Relaxed structures: Im-3m Cs(110) on Fm-3m Co2MnSi(111)

4 cells of Cs(110) on 8 of Co2MnSi(111), with [1-11] along [2-31]; the film is strained by +2.9% and −2.6% in the plane and −0.3% along its normal. The learned potential PET-MAD placed the film on the substrate, for up to three pairs of terminations. DFT then relaxed up to 6 Å on each side of the interface, with the rest of the substrate held and the rest of the film rigid, and the same atoms of each slab alone.

The interface (Co64Cs12Mn32Si32), relaxed in r2SCAN+rVV10:
140
Lattice="-1.9704 10.2383 0 -9.8518 -3.4128 0 0 0 38.4" pbc="T T F"
Co -7.881 -2.275 7.197
Co -9.852 1.138 7.197
Co -5.911 1.138 7.197
Co -1.97 1.138 7.197
Co -7.881 4.55 7.197
Co -3.941 4.55 7.197
Co -5.911 7.963 7.197
Co -1.97 7.963 7.197
Mn -9.852 -1.138 8.002
Mn -5.911 -1.138 8.002
Mn -7.881 2.275 8.002
Mn -3.941 2.275 8.002
Mn -9.852 5.688 8.002
Mn -5.911 5.688 8.002
Mn -1.97 5.688 8.002
Mn -3.941 9.101 8.002
Co -7.881 0 8.806
Co -3.941 0 8.806
Co 0 0 8.806
Co -9.852 3.413 8.806
Co -5.911 3.413 8.806
Co -1.97 3.413 8.806
Co -7.881 6.825 8.806
Co -3.941 6.825 8.806
Si -7.881 -2.275 9.611
Si -9.852 1.138 9.611
Si -5.911 1.138 9.611
Si -1.97 1.138 9.611
Si -7.881 4.55 9.611
Si -3.941 4.55 9.611
Si -5.911 7.963 9.611
Si -1.97 7.963 9.611
Co -9.852 -1.138 10.415
Co -5.911 -1.138 10.415
Co -7.881 2.275 10.415
Co -3.941 2.275 10.415
Co -9.852 5.688 10.415
Co -5.911 5.688 10.415
Co -1.97 5.688 10.415
Co -3.941 9.101 10.415
Mn -7.881 0 11.22
Mn -3.941 0 11.22
Mn 0 0 11.22
Mn -9.852 3.413 11.22
Mn -5.911 3.413 11.22
Mn -1.97 3.413 11.22
Mn -7.881 6.825 11.22
Mn -3.941 6.825 11.22
Co -7.881 -2.275 12.024
Co -9.852 1.138 12.024
Co -5.911 1.138 12.024
Co -1.97 1.138 12.024
Co -7.881 4.55 12.024
Co -3.941 4.55 12.024
Co -5.911 7.963 12.024
Co -1.97 7.963 12.024
Si -9.852 -1.138 12.828
Si -5.911 -1.138 12.828
Si -7.881 2.275 12.828
Si -3.941 2.275 12.828
Si -9.852 5.688 12.828
Si -5.911 5.688 12.828
Si -1.97 5.688 12.828
Si -3.941 9.101 12.828
Co -7.881 0 13.633
Co -3.941 0 13.633
Co 0 0 13.633
Co -9.852 3.413 13.633
Co -5.911 3.413 13.633
Co -1.97 3.413 13.633
Co -7.881 6.825 13.633
Co -3.941 6.825 13.633
Mn -7.88 -2.276 14.42
Mn -9.85 1.137 14.421
Mn -5.91 1.137 14.424
Mn -1.969 1.136 14.424
Mn -7.88 4.549 14.424
Mn -3.939 4.55 14.42
Mn -5.91 7.963 14.421
Mn -1.969 7.963 14.424
Co -9.852 -1.138 15.259
Co -5.91 -1.137 15.259
Co -7.88 2.276 15.261
Co -3.941 2.274 15.261
Co -9.852 5.687 15.261
Co -5.911 5.687 15.259
Co -1.97 5.688 15.259
Co -3.94 9.101 15.261
Si -7.882 0.002 16.041
Si -3.941 0.001 16.049
Si -0.001 0 16.049
Si -9.852 3.413 16.049
Si -5.912 3.412 16.049
Si -1.972 3.412 16.04
Si -7.883 6.825 16.04
Si -3.941 6.828 16.041
Co -7.886 -2.273 16.788
Co -9.855 1.141 16.789
Co -5.911 1.139 16.799
Co -1.971 1.137 16.798
Co -7.883 4.55 16.798
Co -3.945 4.552 16.788
Co -5.915 7.966 16.789
Co -1.971 7.964 16.799
Mn -9.857 -1.137 17.777
Mn -5.914 -1.133 17.779
Mn -7.879 2.275 17.778
Mn -3.939 2.273 17.779
Mn -9.851 5.686 17.779
Mn -5.917 5.689 17.777
Mn -1.974 5.692 17.778
Mn -3.939 9.1 17.779
Co -7.887 0.013 18.405
Co -3.934 -0.005 18.431
Co -9.845 3.408 18.431
Co -5.904 3.409 18.431
Co -1.984 3.412 18.403
Co -11.816 6.821 18.432
Co -7.896 6.824 18.404
Co -3.946 6.838 18.405
Si -7.895 -2.23 19.033
Si -9.896 1.124 19.036
Si -3.953 4.595 19.034
Si -5.956 7.949 19.037
Si -5.892 1.127 19.059
Si -1.953 1.129 19.057
Si -7.864 4.541 19.057
Si -1.952 7.952 19.059
Cs -8.003 1.787 21.792
Cs -3.478 2.7 21.821
Cs -9.387 6.111 21.807
Cs -4.064 8.598 21.799
Cs -5.491 0.695 26.56
Cs -1.057 4.961 26.56
Cs -6.476 5.814 26.56
Cs -2.043 10.08 26.56
Cs -7.706 -1.44 30.897
Cs -3.273 2.826 30.897
Cs -8.691 3.68 30.897
Cs -4.258 7.945 30.897

The strained slab of Im-3m Cs(110) alone (Cs12), relaxed in r2SCAN+rVV10:
12
Lattice="-1.9704 10.2383 0 -9.8518 -3.4128 0 0 0 22.4" pbc="T T F"
Cs -8.724 3.764 6.836
Cs -7.748 -1.371 6.937
Cs -3.302 2.868 6.864
Cs -4.293 7.991 6.872
Cs -5.494 0.676 11.227
Cs -1.06 4.942 11.227
Cs -6.479 5.795 11.227
Cs -2.046 10.061 11.227
Cs -7.709 -1.459 15.564
Cs -3.276 2.807 15.564
Cs -8.694 3.661 15.564
Cs -4.261 7.926 15.564
